Relaxed structures from a DFT study of CH3C(CH)CH2 adsorbed on Cu(111)

They can include metastable forms and reference structures, such as a clean host or a free molecule. Learned potentials proposed many of the starting structures, and made any amorphous part.

A slab (C4Cu64H6), relaxed in rev-vdW-DF2 with the first 32 atoms held:
74
Lattice="10.2041 0 0 -5.102 8.837 0 0 0 22.5" pbc="T T F"
Cu 1.276 0.736 6
Cu 3.826 0.736 6
Cu 6.378 0.736 6
Cu 8.929 0.736 6
Cu 0 2.946 6
Cu 2.551 2.946 6
Cu 5.102 2.946 6
Cu 7.653 2.946 6
Cu -1.276 5.155 6
Cu 1.275 5.155 6
Cu 3.826 5.155 6
Cu 6.378 5.155 6
Cu -2.551 7.364 6
Cu 0 7.364 6
Cu 2.551 7.364 6
Cu 5.102 7.364 6
Cu 0 0 8.083
Cu 2.551 0 8.083
Cu 5.102 0 8.083
Cu 7.653 0 8.083
Cu -1.276 2.209 8.083
Cu 1.275 2.209 8.083
Cu 3.826 2.209 8.083
Cu 6.378 2.209 8.083
Cu -2.551 4.418 8.083
Cu 0 4.418 8.083
Cu 2.551 4.418 8.083
Cu 5.102 4.418 8.083
Cu -3.827 6.628 8.083
Cu -1.276 6.628 8.083
Cu 1.276 6.628 8.083
Cu 3.826 6.628 8.083
Cu 2.513 1.483 10.133
Cu 5.069 1.49 10.142
Cu 7.632 1.493 10.142
Cu 3.801 3.7 10.137
Cu 6.351 3.708 10.146
Cu 5.078 5.92 10.134
Cu -3.863 8.118 10.137
Cu 1.251 8.117 10.147
Cu -0.031 1.513 10.163
Cu -1.303 3.706 10.164
Cu 1.245 3.718 10.158
Cu -2.554 5.895 10.18
Cu -0.031 5.897 10.175
Cu 2.501 5.902 10.176
Cu -1.291 8.104 10.156
Cu 3.776 8.106 10.166
Cu 1.234 0.756 12.201
Cu 3.783 0.766 12.202
Cu 6.343 0.792 12.179
Cu 8.886 0.757 12.196
Cu 2.549 2.943 12.173
Cu -0.027 2.964 12.24
Cu 5.067 2.966 12.219
Cu 7.582 2.955 12.188
Cu 3.835 5.164 12.177
Cu 6.327 5.182 12.213
Cu -2.605 7.399 12.204
Cu -0.032 7.426 12.207
Cu 5.054 7.389 12.21
Cu -1.374 5.175 12.347
Cu 1.292 5.155 12.283
Cu 2.495 7.388 12.271
C -0.179 4.534 13.787
C 1.014 6.711 14.053
H 0.074 7.298 14.165
H -0.337 3.569 14.312
C 0.841 5.303 14.383
H 1.832 7.223 14.578
H 2.802 5.052 15.256
H 1.748 3.622 15.417
C 1.766 4.72 15.426
H 1.471 5.073 16.429

A slab (C4Cu64H6), relaxed in rev-vdW-DF2 with the first 32 atoms held:
74
Lattice="10.2041 0 0 -5.102 8.837 0 0 0 22.5" pbc="T T F"
Cu 1.276 0.736 6
Cu 3.826 0.736 6
Cu 6.378 0.736 6
Cu 8.929 0.736 6
Cu 0 2.946 6
Cu 2.551 2.946 6
Cu 5.102 2.946 6
Cu 7.653 2.946 6
Cu -1.276 5.155 6
Cu 1.275 5.155 6
Cu 3.826 5.155 6
Cu 6.378 5.155 6
Cu -2.551 7.364 6
Cu 0 7.364 6
Cu 2.551 7.364 6
Cu 5.102 7.364 6
Cu 0 0 8.083
Cu 2.551 0 8.083
Cu 5.102 0 8.083
Cu 7.653 0 8.083
Cu -1.276 2.209 8.083
Cu 1.275 2.209 8.083
Cu 3.826 2.209 8.083
Cu 6.378 2.209 8.083
Cu -2.551 4.418 8.083
Cu 0 4.418 8.083
Cu 2.551 4.418 8.083
Cu 5.102 4.418 8.083
Cu -3.827 6.628 8.083
Cu -1.276 6.628 8.083
Cu 1.276 6.628 8.083
Cu 3.826 6.628 8.083
Cu 5.074 1.494 10.133
Cu 7.619 1.494 10.127
Cu 1.248 3.693 10.148
Cu 3.798 3.7 10.148
Cu 2.525 5.905 10.144
Cu 1.246 8.119 10.131
Cu 3.81 8.107 10.144
Cu -0.016 1.473 10.152
Cu 2.511 1.484 10.17
Cu -1.312 3.708 10.155
Cu 6.338 3.716 10.167
Cu -2.593 5.912 10.163
Cu -0.036 5.9 10.154
Cu 5.093 5.908 10.19
Cu -3.838 8.106 10.157
Cu -1.316 8.113 10.165
Cu 3.816 0.787 12.187
Cu 6.337 0.758 12.205
Cu 8.859 0.779 12.174
Cu 7.61 2.93 12.185
Cu -0.035 2.958 12.198
Cu 2.503 2.959 12.22
Cu 5.047 2.96 12.205
Cu -1.305 5.184 12.232
Cu 1.243 5.165 12.21
Cu 3.774 5.166 12.206
Cu 0.006 7.402 12.185
Cu 2.504 7.378 12.193
Cu 5.035 7.423 12.212
Cu 1.234 0.731 12.283
Cu 6.326 5.118 12.348
Cu -2.533 7.407 12.261
C -2.759 5.863 13.792
C -4.081 7.975 14.05
H 5.156 7.436 14.178
H -1.995 5.262 14.326
C -2.928 7.138 14.37
H 0.976 0.094 14.59
H -1.75 8.728 15.24
H -1.025 7.108 15.417
C -1.972 7.664 15.415
H -2.432 7.587 16.415

A slab (C4Cu64H6), relaxed in rev-vdW-DF2 with the first 32 atoms held:
74
Lattice="10.2041 0 0 -5.102 8.837 0 0 0 22.5" pbc="T T F"
Cu 1.276 0.736 6
Cu 3.826 0.736 6
Cu 6.378 0.736 6
Cu 8.929 0.736 6
Cu 0 2.946 6
Cu 2.551 2.946 6
Cu 5.102 2.946 6
Cu 7.653 2.946 6
Cu -1.276 5.155 6
Cu 1.275 5.155 6
Cu 3.826 5.155 6
Cu 6.378 5.155 6
Cu -2.551 7.364 6
Cu 0 7.364 6
Cu 2.551 7.364 6
Cu 5.102 7.364 6
Cu 0 0 8.083
Cu 2.551 0 8.083
Cu 5.102 0 8.083
Cu 7.653 0 8.083
Cu -1.276 2.209 8.083
Cu 1.275 2.209 8.083
Cu 3.826 2.209 8.083
Cu 6.378 2.209 8.083
Cu -2.551 4.418 8.083
Cu 0 4.418 8.083
Cu 2.551 4.418 8.083
Cu 5.102 4.418 8.083
Cu -3.827 6.628 8.083
Cu -1.276 6.628 8.083
Cu 1.276 6.628 8.083
Cu 3.826 6.628 8.083
Cu -1.303 3.699 10.141
Cu 1.256 3.695 10.135
Cu 3.801 3.698 10.133
Cu 6.339 3.698 10.134
Cu -2.587 5.903 10.146
Cu -0.026 5.905 10.146
Cu -1.307 8.122 10.137
Cu 1.251 8.118 10.143
Cu -0.045 1.48 10.158
Cu 2.505 1.484 10.161
Cu 5.093 1.483 10.162
Cu 7.642 1.476 10.177
Cu 2.526 5.927 10.166
Cu 5.07 5.933 10.182
Cu -3.861 8.113 10.153
Cu 3.81 8.118 10.174
Cu 1.235 0.774 12.231
Cu 3.79 0.755 12.198
Cu -0.032 3.006 12.178
Cu 2.519 2.971 12.202
Cu 5.063 2.96 12.213
Cu 7.601 3.01 12.181
Cu -1.313 5.174 12.22
Cu 1.233 5.164 12.197
Cu 3.788 5.158 12.199
Cu 6.342 5.163 12.212
Cu -2.558 7.364 12.184
Cu -0.067 7.373 12.178
Cu 2.472 7.379 12.212
Cu 6.344 0.749 12.27
Cu 8.883 0.817 12.284
Cu 5.102 7.336 12.335
C 5.069 8.691 13.775
C 2.59 8.565 14.065
H 2.582 7.457 14.177
H 0.872 0.213 14.308
C 8.983 0.324 14.379
H 6.833 0.161 14.595
H 8.174 2.113 15.28
C 9.007 1.409 15.43
H -0.257 1.975 15.408
H 8.882 0.964 16.431

A slab (C4Cu64H6), relaxed in rev-vdW-DF2 with the first 32 atoms held:
74
Lattice="10.2041 0 0 -5.102 8.837 0 0 0 22.5" pbc="T T F"
Cu 1.276 0.736 6
Cu 3.826 0.736 6
Cu 6.378 0.736 6
Cu 8.929 0.736 6
Cu 0 2.946 6
Cu 2.551 2.946 6
Cu 5.102 2.946 6
Cu 7.653 2.946 6
Cu -1.276 5.155 6
Cu 1.275 5.155 6
Cu 3.826 5.155 6
Cu 6.378 5.155 6
Cu -2.551 7.364 6
Cu 0 7.364 6
Cu 2.551 7.364 6
Cu 5.102 7.364 6
Cu 0 0 8.083
Cu 2.551 0 8.083
Cu 5.102 0 8.083
Cu 7.653 0 8.083
Cu -1.276 2.209 8.083
Cu 1.275 2.209 8.083
Cu 3.826 2.209 8.083
Cu 6.378 2.209 8.083
Cu -2.551 4.418 8.083
Cu 0 4.418 8.083
Cu 2.551 4.418 8.083
Cu 5.102 4.418 8.083
Cu -3.827 6.628 8.083
Cu -1.276 6.628 8.083
Cu 1.276 6.628 8.083
Cu 3.826 6.628 8.083
Cu -0.024 1.501 10.134
Cu 1.239 3.699 10.137
Cu 6.353 3.698 10.147
Cu -2.572 5.911 10.142
Cu 2.513 5.902 10.133
Cu 5.069 5.909 10.142
Cu -3.853 8.126 10.146
Cu 3.801 8.119 10.137
Cu 2.547 1.477 10.18
Cu 5.071 1.478 10.175
Cu 7.603 1.483 10.176
Cu -1.326 3.688 10.166
Cu 3.811 3.685 10.156
Cu -0.031 5.931 10.163
Cu -1.303 8.124 10.165
Cu 1.245 8.137 10.158
Cu 8.936 0.746 12.178
Cu 1.224 0.764 12.213
Cu -0.048 2.971 12.21
Cu 2.497 2.981 12.204
Cu 5.07 3.007 12.207
Cu -1.318 5.176 12.195
Cu 1.235 5.175 12.201
Cu 3.783 5.185 12.202
Cu 6.343 5.211 12.179
Cu -2.622 7.374 12.188
Cu -0.027 7.382 12.24
Cu 2.549 7.362 12.173
Cu 5.067 7.385 12.219
Cu 6.394 0.736 12.283
Cu 3.728 0.756 12.347
Cu 7.597 2.969 12.271
C 4.923 0.115 13.787
C 6.114 2.293 14.052
H 5.173 2.879 14.165
H -0.336 7.987 14.312
C 5.943 0.885 14.383
H 6.932 2.806 14.576
H 7.903 0.635 15.256
C 6.866 0.303 15.427
H 1.747 8.042 15.419
H 6.571 0.657 16.429

A slab (C4Cu64H6), relaxed in rev-vdW-DF2 with the first 32 atoms held:
74
Lattice="10.2041 0 0 -5.102 8.837 0 0 0 22.5" pbc="T T F"
Cu 1.276 0.736 6
Cu 3.826 0.736 6
Cu 6.378 0.736 6
Cu 8.929 0.736 6
Cu 0 2.946 6
Cu 2.551 2.946 6
Cu 5.102 2.946 6
Cu 7.653 2.946 6
Cu -1.276 5.155 6
Cu 1.275 5.155 6
Cu 3.826 5.155 6
Cu 6.378 5.155 6
Cu -2.551 7.364 6
Cu 0 7.364 6
Cu 2.551 7.364 6
Cu 5.102 7.364 6
Cu 0 0 8.083
Cu 2.551 0 8.083
Cu 5.102 0 8.083
Cu 7.653 0 8.083
Cu -1.276 2.209 8.083
Cu 1.275 2.209 8.083
Cu 3.826 2.209 8.083
Cu 6.378 2.209 8.083
Cu -2.551 4.418 8.083
Cu 0 4.418 8.083
Cu 2.551 4.418 8.083
Cu 5.102 4.418 8.083
Cu -3.827 6.628 8.083
Cu -1.276 6.628 8.083
Cu 1.276 6.628 8.083
Cu 3.826 6.628 8.083
Cu -0.028 1.495 10.133
Cu 2.516 1.495 10.127
Cu -1.304 3.7 10.148
Cu 6.35 3.693 10.148
Cu -2.577 5.905 10.144
Cu -3.857 8.12 10.131
Cu -1.292 8.107 10.144
Cu 5.086 1.473 10.152
Cu 7.613 1.484 10.17
Cu 1.235 3.717 10.167
Cu 3.79 3.708 10.155
Cu -0.009 5.909 10.19
Cu 2.509 5.912 10.163
Cu 5.066 5.901 10.154
Cu 1.264 8.107 10.157
Cu 3.786 8.114 10.165
Cu 1.234 0.759 12.205
Cu 3.756 0.78 12.174
Cu 8.918 0.788 12.187
Cu 2.507 2.93 12.185
Cu -0.055 2.961 12.205
Cu 5.067 2.959 12.198
Cu 7.605 2.96 12.22
Cu -1.328 5.167 12.206
Cu 3.797 5.185 12.232
Cu 6.345 5.166 12.21
Cu -2.599 7.379 12.194
Cu -0.067 7.424 12.212
Cu 5.108 7.402 12.185
Cu 6.336 0.732 12.283
Cu 1.224 5.119 12.348
Cu 2.569 7.407 12.261
C 2.341 5.865 13.792
C 1.02 7.978 14.05
H 0.053 7.439 14.178
H 3.105 5.265 14.326
C 2.174 7.141 14.37
H 6.077 0.097 14.588
H 3.363 8.728 15.228
H 4.072 7.104 15.424
C 3.13 7.668 15.414
H 2.666 7.606 16.412
